Relaxed structures from a DFT study of one impact of a neutral 25 eV Ar atom on Si0.5Ge0.5(100)-(2×1), with one Cl on each dimer atom; incident along the normal, aimed at a point 0.1 Å from the highest atom, on a line that passes 0.10 Å from Cl 2.0 Å above the top and 0.75 Å from Ge at the top

They can include metastable forms, forms that only their symmetry keeps from distorting, and reference structures, such as a clean host or a free molecule. Many lattices were held, and may come from another functional. Learned potentials proposed many of the starting structures, and made any amorphous part.

A slab after an impact (16 Cl, 56 Ge, 32 H and 56 Si atoms), relaxed in r2SCAN with the first 64 atoms held:
160
Lattice="11.0667 11.0667 0 -11.0667 11.0667 0 0 0 25.2" pbc="T T F"
H -0.812 1.961 2.027
H 0.814 3.579 2.035
H -3.577 4.716 2.039
H 1.926 4.693 2.019
H -1.945 6.337 2.039
H 3.593 6.367 2
H -6.345 7.495 2.027
H -0.819 7.492 2.04
H 4.722 7.495 2.027
H -4.719 9.117 2.04
H 0.82 9.111 2.042
H 6.348 9.117 2.04
H -9.136 10.231 2.012
H -3.603 10.232 2.009
H 1.931 10.231 2.012
H 7.464 10.232 2.009
H -7.471 11.91 2.008
H -1.937 11.904 2.006
H 3.596 11.91 2.008
H 9.13 11.904 2.006
H -6.362 12.985 2.013
H -0.812 13.028 2.027
H 4.704 12.985 2.013
H 0.814 14.645 2.035
H -4.697 14.669 2.013
H 6.37 14.669 2.013
H -3.577 15.783 2.039
H 1.926 15.76 2.019
H -1.945 17.403 2.039
H 3.593 17.434 2
H -0.819 18.559 2.04
H 0.82 20.177 2.042
Si 0 2.767 2.954
Si -2.767 5.533 2.954
Ge 2.767 5.533 2.954
Si -5.533 8.3 2.954
Si 0 8.3 2.954
Si 5.533 8.3 2.954
Ge -8.3 11.067 2.954
Ge -2.767 11.067 2.954
Ge 2.767 11.067 2.954
Ge 8.3 11.067 2.954
Ge -5.533 13.833 2.954
Si 0 13.833 2.954
Ge 5.533 13.833 2.954
Si -2.767 16.6 2.954
Ge 2.767 16.6 2.954
Si 0 19.367 2.954
Si 1.383 1.383 4.337
Ge -1.383 4.15 4.337
Si 4.15 4.15 4.337
Si -4.15 6.917 4.337
Si 1.383 6.917 4.337
Si 6.917 6.917 4.337
Ge -6.917 9.683 4.337
Ge -1.383 9.683 4.337
Ge 4.15 9.683 4.337
Ge 9.683 9.683 4.337
Ge -4.15 12.45 4.337
Si 1.383 12.45 4.337
Ge 6.917 12.45 4.337
Ge -1.383 15.217 4.337
Si 4.15 15.217 4.337
Si 1.383 17.983 4.337
Ge 5.375 5.696 5.623
Si 2.725 2.802 5.666
Ge -5.529 5.533 5.727
Si 0.036 5.529 5.698
Si -2.794 8.301 5.698
Si 8.253 8.305 5.681
Ge 2.662 8.351 5.734
Si -5.519 11.063 5.731
Ge -0.021 11.128 5.74
Si 5.539 11.058 5.692
Si 2.708 13.887 5.652
Si 0.04 16.582 5.69
Ge 2.754 19.348 5.738
Ge 0.013 0.031 5.77
Ge -2.729 2.736 5.787
Ge -2.728 13.757 5.81
Si -3.407 15.952 6.305
Ge 4.126 12.488 6.947
Ge -1.352 6.943 7.04
Ge -6.966 12.461 7.015
Ge -1.39 17.986 6.988
Si 1.317 4.092 7.089
Si -4.105 4.175 7.062
Si -9.642 9.703 7.081
Si 1.317 9.738 7.087
Ge 6.903 9.687 7.128
Si 1.336 15.187 7.114
Si -1.361 1.376 7.232
Ge -6.912 6.928 7.224
Ge -4.155 9.672 7.173
Si -1.351 12.424 7.238
Ge 4.016 6.997 7.255
Ge -5.148 16.083 8.047
Si 2.746 11.117 8.295
Si -2.774 5.563 8.373
Si -8.289 11.064 8.4
Ge 5.556 13.839 8.352
Ge 0.019 19.39 8.375
Ge -0.226 8.604 8.536
Si -2.685 16.602 8.497
Si 0.021 2.74 8.58
Ge 2.627 5.441 8.581
Si -5.534 8.325 8.649
Si 5.533 8.323 8.573
Ge 8.329 11.032 8.635
Ge -5.684 13.815 8.583
Si -0.011 13.828 8.572
Ge 2.7 16.55 8.575
Ge -2.765 11.089 8.676
Si 4.099 9.793 9.712
Si -4.1 6.854 9.847
Ge 1.124 6.875 9.804
Si 1.433 12.385 9.788
Ge -1.458 4.198 9.862
Si -6.917 9.834 9.877
Si -9.664 12.318 9.851
Ge 6.797 12.444 9.942
Ge -1.682 14.966 9.947
Ge 4.216 15.167 9.882
Si -4.207 17.886 9.855
Ge 1.214 17.942 9.931
Si -1.327 20.628 9.907
Ge -4.067 12.687 10.021
Ge 3.95 4.073 10.13
Si -1.58 9.95 10.457
Ge 2.125 8.843 10.596
Si -5.063 5.097 11.095
Si -0.615 6.023 11.148
Ge -8.842 8.857 11.102
Si 0.566 10.612 11.086
Si 4.932 11.497 11.101
Ge 3.249 13.286 11.08
Ge 7.71 14.372 11.133
Si -0.691 16.924 11.13
Ge -2.335 18.787 11.109
Si 0.424 21.627 11.074
Ge -2.321 7.774 11.19
Si -5.985 11.637 11.226
Si 5.444 5.561 11.286
Ge -7.919 13.188 11.285
Cl -2.465 11.146 12.097
Cl 4.334 6.889 12.431
Cl -4.479 15.525 12.599
Cl 0.062 5.536 13.02
Cl 5.331 10.863 13.01
Cl 10.976 11.088 12.989
Cl 5.44 16.658 12.999
Cl 0.811 10.884 13.115
Cl -5.723 10.981 13.148
Cl 2.746 13.87 13.107
Cl -0.183 16.518 13.076
Cl -2.827 2.87 13.19
Cl 8.251 8.249 13.17
Cl -8.378 8.388 13.168
Cl -2.907 7.881 13.28
Cl -8.521 13.521 13.345
